Relaxed surfaces of Cu2AsNaSe4 (I-42m)

Miller indices refer to the conventional cell with roughly a = 6.1 Å, c = 10.0 Å. A slab's termination, or an adsorbate's site, needn't be the most stable one. Unless it was free, the lattice is the bulk crystal's, which may come from another functional.

A (310) slab (12 As, 24 Cu, 12 Na and 48 Se atoms), relaxed in r2SCAN+rVV10 with the first 36 atoms held:
96
Lattice="10.0178 0 0 0 19.2309 0 0 0 26.3585" pbc="T T F"
As 0 7.692 11.256
Na 5.009 7.692 11.256
Na 0 17.308 11.256
As 5.009 17.308 11.256
Se 1.434 2.769 11.488
Se 6.443 12.384 11.488
Se 8.584 9.384 12.102
Se 3.575 18.999 12.102
Cu 2.504 4.808 12.218
Cu 7.513 4.808 12.218
Cu 2.504 14.423 12.218
Cu 7.513 14.423 12.218
Se 8.584 0.231 12.333
Se 3.575 9.847 12.333
Se 1.434 6.847 12.948
Se 6.443 16.462 12.948
As 0 1.923 13.179
Na 5.009 1.923 13.179
Na 0 11.539 13.179
As 5.009 11.539 13.179
Se 6.443 6.615 13.411
Se 1.434 16.231 13.411
Se 8.584 3.615 14.025
Se 3.575 13.23 14.025
Cu 2.504 8.654 14.141
Cu 7.513 8.654 14.141
Cu 2.504 18.269 14.141
Cu 7.513 18.269 14.141
Se 3.575 4.078 14.257
Se 8.584 13.693 14.257
Se 1.434 1.077 14.871
Se 6.443 10.693 14.871
Na 0 5.769 15.102
As 5.009 5.769 15.102
As 0 15.385 15.102
Na 5.009 15.385 15.102
Na 6.233 1.882 7.442
Se 6.118 5 7.635
Se 1.236 14.548 7.559
As 9.525 18.542 8.028
Se 4.235 9.596 8.405
Se 8.851 1.506 8.475
Se 3.555 2.265 8.47
Se 8.773 11.68 8.457
Se 1.669 18.441 8.939
Na 0.748 3.891 8.959
Cu 7.046 6.697 9.029
Cu 2.145 16.168 8.978
Se 6.48 8.953 9.121
Cu 8.06 17.04 9.138
Cu 3 7.768 9.153
As 0.065 13.422 9.197
As 4.841 4.056 9.316
Na 4.384 12.612 9.321
Se 0.92 8.781 9.38
Se 6.226 18.398 9.504
Se 3.184 5.655 10.078
Se 8.568 15.061 10.202
Cu 2.573 1.031 10.292
Cu 2.553 10.303 10.251
Cu 7.657 10.715 10.298
Cu 7.443 1.11 10.423
Se 8.751 5.838 10.396
Se 3.775 15.424 10.45
Se 1.603 12.564 10.862
Se 6.306 3.139 11.009
Se 1.297 10.323 15.349
Se 6.612 0.898 15.496
Cu 2.434 12.351 15.936
Se 8.784 17.269 15.908
Se 3.742 7.624 15.962
Cu 2.648 2.747 16.061
Cu 7.562 3.158 16.108
Cu 7.582 12.43 16.066
Se 3.56 17.632 16.156
Se 8.193 7.807 16.281
Se 1.217 14.294 16.854
Na 9.393 0.849 17.038
Se 5.929 4.68 16.979
As 9.85 9.406 17.043
As 5.074 0.04 17.161
Se 1.471 4.508 17.238
Cu 8.009 5.694 17.206
Cu 3.051 15.653 17.221
Cu 2.037 6.765 17.33
Na 5.756 9.571 17.4
Se 6.677 14.251 17.419
Cu 7.154 16.525 17.38
Se 3.764 1.782 17.902
Se 8.564 11.197 17.889
Se 3.842 11.956 17.883
Se 9.244 3.866 17.954
As 4.516 14.151 18.331
Se 1.109 8.461 18.724
Se 6.245 18.144 18.8
Na 1.224 11.579 18.917

A (323) slab (7 As, 14 Cu, 7 Na and 28 Se atoms), relaxed in r2SCAN+rVV10 with the first 22 atoms held:
56
Lattice="10.8419 0 0 -2.9227 11.3489 0 0 0 24.9822" pbc="T T F"
Se -0.901 7.095 10.541
Se 6.365 8.706 10.572
Na 5.117 6.206 10.797
Se 2.715 9.459 10.841
Cu 1.401 7.46 11.174
Se -1.476 10.912 11.235
As 8.528 8.714 11.55
Cu 4.812 9.967 11.927
Se 8.843 0.761 12.047
Se 5.268 2.373 12.078
Se 1.618 3.126 12.347
Na 1.097 11.221 12.303
Cu 0.304 1.126 12.679
Se 8.268 4.579 12.74
As 7.431 2.38 13.056
Cu 3.715 3.634 13.432
Se 4.824 5.777 13.552
Se 1.248 7.388 13.583
Na 0 4.888 13.808
Se 8.44 8.142 13.852
Cu 7.126 6.142 14.185
Se 4.249 9.594 14.246
Se 4.385 8.794 7.333
Se -2.583 10.436 7.537
Se 0.768 10.082 7.565
Na -1.166 7.927 7.798
Cu 3.45 6.964 8.257
Cu 6.457 9.339 8.33
Se 6.659 1.036 8.405
As 2.853 10.244 8.569
Se 3.153 2.097 8.942
Cu -0.832 11.28 8.941
Na 9.511 0.943 9.121
Se -0.56 3.703 9.074
Se 6.788 4.474 9.123
Cu 5.421 2.649 9.677
Se 2.537 5.799 9.945
As 1.593 3.576 9.987
Cu 8.68 4.95 10.389
As 3.368 7.39 14.612
Cu -0.308 8.653 14.936
Se 0.063 0.75 15.053
Se 0.654 10.883 15.113
Cu 2.941 11.342 15.102
Se 7.115 2.012 15.402
Se 2.978 3.105 15.641
Cu 9.451 2.445 15.791
Na 6.862 9.47 15.877
As 2.084 0.987 16.349
Na 5.379 4.359 16.348
Cu 1.776 4.968 16.443
Se 7.088 6.547 16.533
Se -0.443 4.368 16.698
Se 3.126 6.818 16.842
Se -0.523 8.257 17.239
As 9.156 6.311 17.665

A (321) slab (7 As, 14 Cu, 7 Na and 28 Se atoms), relaxed in r2SCAN+rVV10 with the first 21 atoms held:
56
Lattice="6.6016 0 0 -0.8022 16.8709 0 0 0 26.5178" pbc="T T F"
Se 1.088 0.421 11.068
Cu 2.499 16.323 11.08
Na 4.8 9.465 11.496
Se 2.143 10.329 11.723
Cu 0.5 2.607 11.911
As 1.999 12.62 12.327
Se 4.889 3.444 12.4
Se -0.321 13.104 12.455
Cu 4.3 5.762 12.743
Se 2.088 6.731 12.731
Na 5.799 15.775 13.159
Se 3.142 16.639 13.387
Cu 1.499 8.917 13.575
As 3.8 2.059 13.99
Se 1.48 2.543 14.118
Se 5.888 9.754 14.063
Cu 5.3 12.072 14.406
Se 3.087 13.041 14.394
Na 0.999 5.214 14.822
Se 4.944 6.078 15.05
Cu 2.499 15.227 15.238
Se 0.888 1.461 7.485
Se 5.033 5.012 7.6
Cu -0.028 3.478 8.201
Se 5.904 14.621 8.413
Na 1.559 12.867 8.471
As 6.507 -0.001 9.023
Cu 4.004 6.499 8.954
Se 1.929 7.675 8.954
Se 4.222 0.435 9.136
Se 5.89 11.078 9.123
Na 3.899 3.2 9.572
Cu 1.001 9.734 9.757
Se 1.203 3.99 10.121
Cu 5.334 13.125 10.244
As 0.985 6.315 10.647
Se 3.08 13.988 10.692
Se 5.279 6.842 10.895
As 4.757 8.359 15.657
Se 2.48 9.106 15.807
Se 0.249 15.988 15.772
Cu 0.517 1.443 16.045
Se 4.922 2.463 16.055
Se -0.207 12.593 16.49
Cu 4.261 4.636 16.865
Na 2.728 12.081 17.042
Cu 1.281 7.578 17.123
Se 2.057 5.409 17.444
Se 3.537 15.036 17.406
Cu 6.003 10.618 17.46
As 5.885 14.734 17.59
Se 5.762 8.41 17.842
Se 1.309 1.713 18.258
Na 4.236 1.14 18.47
Se 5.257 4.319 18.985
As 0.948 3.911 19.055

A (110) slab (6 As, 12 Cu, 6 Na and 24 Se atoms), relaxed in r2SCAN+rVV10:
48
Lattice="8.6003 0 0 0 10.0178 0 0 0 27.7205" pbc="T T F"
Se 4.255 4.031 7.419
Se 0.045 9.04 7.419
Cu 2.938 2.516 8.408
Cu 1.363 7.525 8.408
Na 8.066 4.512 9.25
Na 4.834 9.521 9.25
As 0.047 0.099 9.486
Se 6.87 1.64 9.485
As 4.253 5.107 9.486
Se 6.031 6.649 9.485
Se 2.209 1.047 9.914
Se 2.091 6.056 9.914
Se 4.393 3.609 11.349
Se 8.508 8.617 11.349
Cu 6.52 2.475 11.705
Cu 6.38 7.484 11.705
Cu 2.216 2.609 11.75
Cu 2.085 7.618 11.75
Se 0.037 3.638 11.958
Se 4.263 8.647 11.958
As 4.259 0.061 13.86
Se 2.369 1.484 13.86
Se 6.188 1.471 13.86
Na 4.316 4.92 13.86
As 0.041 5.07 13.86
Se 1.931 6.493 13.86
Se 6.713 6.48 13.86
Na 8.584 9.929 13.86
Se 0.037 3.638 15.763
Se 4.263 8.647 15.763
Cu 6.52 2.475 16.016
Cu 2.216 2.609 15.97
Cu 6.38 7.484 16.016
Cu 2.085 7.618 15.97
Se 4.393 3.609 16.371
Se 8.508 8.617 16.371
Se 2.209 1.047 17.807
Se 2.091 6.056 17.807
As 0.047 0.099 18.235
Se 6.87 1.64 18.236
As 4.253 5.107 18.235
Se 6.031 6.649 18.236
Na 8.066 4.512 18.47
Na 4.834 9.521 18.47
Cu 2.938 2.516 19.313
Cu 1.363 7.525 19.313
Se 4.255 4.031 20.302
Se 0.045 9.04 20.302

A (114) slab (10 As, 20 Cu, 10 Na and 40 Se atoms), relaxed in r2SCAN+rVV10 with the first 28 atoms held:
80
Lattice="10.8419 0 0 4.0197 15.7898 0 0 0 25.6678" pbc="T T F"
Na 2.314 1 11.738
As 11.45 4.947 11.738
Na 9.745 8.895 11.738
As 8.039 12.842 11.738
Se 4.888 2.112 11.765
Se 12.318 10.007 11.765
Se 2.771 5.882 12.026
Se 10.202 13.777 12.026
Se 8.332 0.976 12.663
Se 6.421 5.399 12.663
Se 4.921 8.871 12.663
Se 13.852 13.293 12.663
Cu 6.029 0.263 12.82
Cu 4.324 4.21 12.82
Cu 2.618 8.158 12.82
Cu 11.755 12.105 12.82
Na 8.039 3.473 13.902
Se 10.613 4.585 13.929
As 6.334 7.421 13.902
Na 4.628 11.368 13.902
Se 7.202 12.48 13.929
As 13.765 15.316 13.902
Se 1.066 0.461 14.19
Se 8.497 8.355 14.19
Se 3.215 3.45 14.827
Se 12.146 7.872 14.827
Se 10.646 11.344 14.827
Se 8.735 15.767 14.827
Se 12.003 5.535 7.4
Se 1.751 1.252 7.824
Na 9.288 4.833 7.832
As 10.284 1.036 8.127
Se 8.924 8.436 8.074
Se 5.507 0.569 8.244
Se 2.182 8.219 8.278
Se 11.574 11.657 8.347
Se 4.229 4.084 8.416
Cu 1.863 3.593 8.469
Cu 10.899 7.257 8.627
Cu 9.72 10.434 8.939
Cu 7.374 15.743 8.949
Se 7.022 7.643 9.431
Na 11.075 14.292 9.407
As 5.556 2.537 9.504
As 13.062 10.261 9.511
Na 4.172 6.659 9.618
Se 4.441 11.157 9.591
Se 13.835 15.07 9.569
Se 7.818 3.328 9.789
Cu 9.428 1.5 10.497
Se 11.495 2.953 10.508
Se 8.033 10.803 10.524
Se 6.524 14.256 10.49
Cu 7.638 5.639 10.614
Se 9.932 6.331 10.648
Cu 5.969 9.512 10.554
Cu 4.334 13.303 10.648
Cu 10.064 6.712 14.973
Cu 8.26 10.634 15.042
Cu 6.575 14.556 15.052
Cu 0.844 2.705 15.22
Se 12.753 14.737 15.973
Na 2.921 5.954 16.126
As 4.378 1.871 16.246
Se 5.582 7.11 16.219
As 11.984 9.878 16.157
Se 6.657 2.791 16.397
Se 3.366 10.805 16.438
Na 9.192 13.324 16.369
Cu 8.457 1.293 16.511
Cu 6.908 5.111 16.495
Cu 3.676 13.187 16.464
Cu 5.365 9.503 16.56
Se 9.186 5.576 16.911
Se 5.895 13.409 17.025
Se 6.993 11.059 17.059
As 11.102 4.205 17.153
Na 8.542 8.447 17.243
Se 10.586 1.959 17.255
Se 11.037 9.5 18.164

A (114) slab (10 As, 20 Cu, 10 Na and 40 Se atoms), relaxed in r2SCAN+rVV10 with the first 28 atoms held:
80
Lattice="10.8419 0 0 4.0197 15.7898 0 0 0 25.6678" pbc="T T F"
Na 2.314 1 11.738
As 11.45 4.947 11.738
Na 9.745 8.895 11.738
As 8.039 12.842 11.738
Se 4.888 2.112 11.765
Se 12.318 10.007 11.765
Se 2.771 5.882 12.026
Se 10.202 13.777 12.026
Se 8.332 0.976 12.663
Se 6.421 5.399 12.663
Se 4.921 8.871 12.663
Se 13.852 13.293 12.663
Cu 6.029 0.263 12.82
Cu 4.324 4.21 12.82
Cu 2.618 8.158 12.82
Cu 11.755 12.105 12.82
Na 8.039 3.473 13.902
Se 10.613 4.585 13.929
As 6.334 7.421 13.902
Na 4.628 11.368 13.902
Se 7.202 12.48 13.929
As 13.765 15.316 13.902
Se 1.066 0.461 14.19
Se 8.497 8.355 14.19
Se 3.215 3.45 14.827
Se 12.146 7.872 14.827
Se 10.646 11.344 14.827
Se 8.735 15.767 14.827
Se 11.975 5.498 7.392
Se 1.744 1.228 7.821
Na 9.229 4.895 7.798
As 10.277 1.021 8.128
Se 8.923 8.414 8.067
Se 5.501 0.57 8.24
Se 2.187 8.215 8.31
Se 11.575 11.65 8.349
Se 4.209 4.083 8.413
Cu 1.856 3.565 8.466
Cu 10.909 7.238 8.635
Cu 9.726 10.404 8.927
Cu 7.375 15.735 8.95
Se 7.021 7.642 9.443
Na 11.057 14.277 9.394
As 5.55 2.539 9.5
As 13.07 10.259 9.511
Na 4.186 6.659 9.618
Se 4.447 11.161 9.598
Se 13.817 15.059 9.572
Se 7.814 3.331 9.773
Cu 9.427 1.497 10.493
Se 11.486 2.949 10.51
Se 8.042 10.81 10.516
Se 6.523 14.259 10.498
Cu 7.641 5.629 10.616
Cu 5.976 9.524 10.565
Cu 4.33 13.309 10.645
Se 9.933 6.335 10.658
Cu 10.064 6.712 14.973
Cu 8.265 10.633 15.037
Cu 6.578 14.559 15.049
Cu 0.841 2.705 15.22
Se 12.752 14.741 15.976
Na 2.924 5.956 16.124
As 4.38 1.874 16.245
Se 5.584 7.109 16.225
As 11.98 9.875 16.158
Se 6.66 2.791 16.397
Se 3.362 10.804 16.439
Na 9.2 13.326 16.367
Cu 8.462 1.296 16.517
Cu 6.909 5.111 16.499
Cu 3.668 13.185 16.464
Cu 5.36 9.5 16.562
Se 9.186 5.578 16.914
Se 5.89 13.406 17.017
As 11.104 4.207 17.146
Se 6.986 11.061 17.051
Na 8.537 8.443 17.242
Se 10.591 1.96 17.263
Se 11.029 9.503 18.164

A (112) slab (4 As, 8 Cu, 4 Na and 16 Se atoms), relaxed in r2SCAN+rVV10 with the first 16 atoms held:
32
Lattice="6.6016 0 0 0 8.6003 0 0 0 25.5424" pbc="T T F"
Se 6.513 1.891 10.673
Se 3.657 4.3 10.713
Se 6.513 6.709 10.673
Se 3.32 0 11.106
As 0.999 0 11.607
Cu 4.3 2.15 11.607
Na 0.999 4.3 11.607
Cu 4.3 6.45 11.607
Se 3.712 2.409 13.935
Se 3.712 6.191 13.935
Se 0.856 0 13.976
Se 0.519 4.3 14.369
Na 4.8 0 14.87
Cu 1.499 2.15 14.87
As 4.8 4.3 14.87
Cu 1.499 6.45 14.87
Se 0.679 0 7.38
Se 2.938 2.36 7.511
Se 2.938 6.241 7.511
Se 6.337 4.3 7.875
Na 4.493 0 8.325
As 3.947 4.3 8.346
Cu 0.718 2.12 8.404
Cu 0.718 6.48 8.404
Se 0.979 1.848 17.178
Se 0.979 6.752 17.178
Se 4.539 4.3 17.274
Cu 5.271 2.04 17.52
Cu 5.271 6.561 17.52
Se 4.187 0 17.806
Na 1.815 4.3 18.066
As 1.829 0 18.437

A (323) slab (7 As, 14 Cu, 7 Na and 28 Se atoms), relaxed in r2SCAN+rVV10 with the first 21 atoms held:
56
Lattice="10.8419 0 0 -2.9227 11.3489 0 0 0 25.2382" pbc="T T F"
Na -0.609 7.523 10.677
Se 7.832 10.777 10.721
Se 6.563 0.881 11.114
Cu 6.518 8.777 11.053
As 2.803 10.031 11.43
Cu -0.913 11.285 11.806
Se 3.118 2.079 11.927
Se -0.457 3.69 11.958
Na 9.136 1.19 12.183
Se 6.735 4.444 12.226
Cu 5.421 2.444 12.559
Se 2.543 5.896 12.62
As 1.706 3.698 12.935
Cu 8.832 4.952 13.312
Se -0.901 7.095 13.432
Se 6.365 8.706 13.463
Na 5.117 6.206 13.688
Se 2.715 9.459 13.732
Cu 1.401 7.46 14.064
Se -1.476 10.912 14.125
As 8.528 8.714 14.441
Se 8.913 0.182 7.441
Se -1.313 10.128 7.379
Se 5.551 0.3 7.534
Na 4.305 9.219 7.638
Se 1.024 2.403 8.34
Cu 0.742 10.702 8.294
As 0.158 0.236 8.471
Se 8.266 3.488 8.845
Cu 7.277 1.288 8.861
Na 3.883 2.276 9.024
Se 4.639 5.018 8.978
Se 1.109 5.754 9.022
Cu -0.306 3.974 9.547
Se 7.613 7.235 9.583
As 6.786 5.079 9.913
Cu 3.004 6.244 10.261
Se 4.202 8.389 10.39
Se 0.596 10.013 10.518
Cu 4.838 9.916 14.864
Se 8.706 0.83 15.015
Cu 0.129 1.284 15.002
Se 5.269 2.144 14.951
Se 1.56 3.158 15.282
Se 8.235 4.487 15.593
Cu 3.836 3.816 15.739
Na 1.221 10.863 15.708
As 7.285 2.36 16.241
Cu 6.984 6.29 16.424
Se 1.34 6.933 16.39
Se 4.721 5.789 16.612
Se 8.026 8.378 16.78
Na -0.187 4.627 16.938
Cu -0.637 7.841 16.892
Se 3.896 9.626 17.007
As 3.308 7.48 17.717
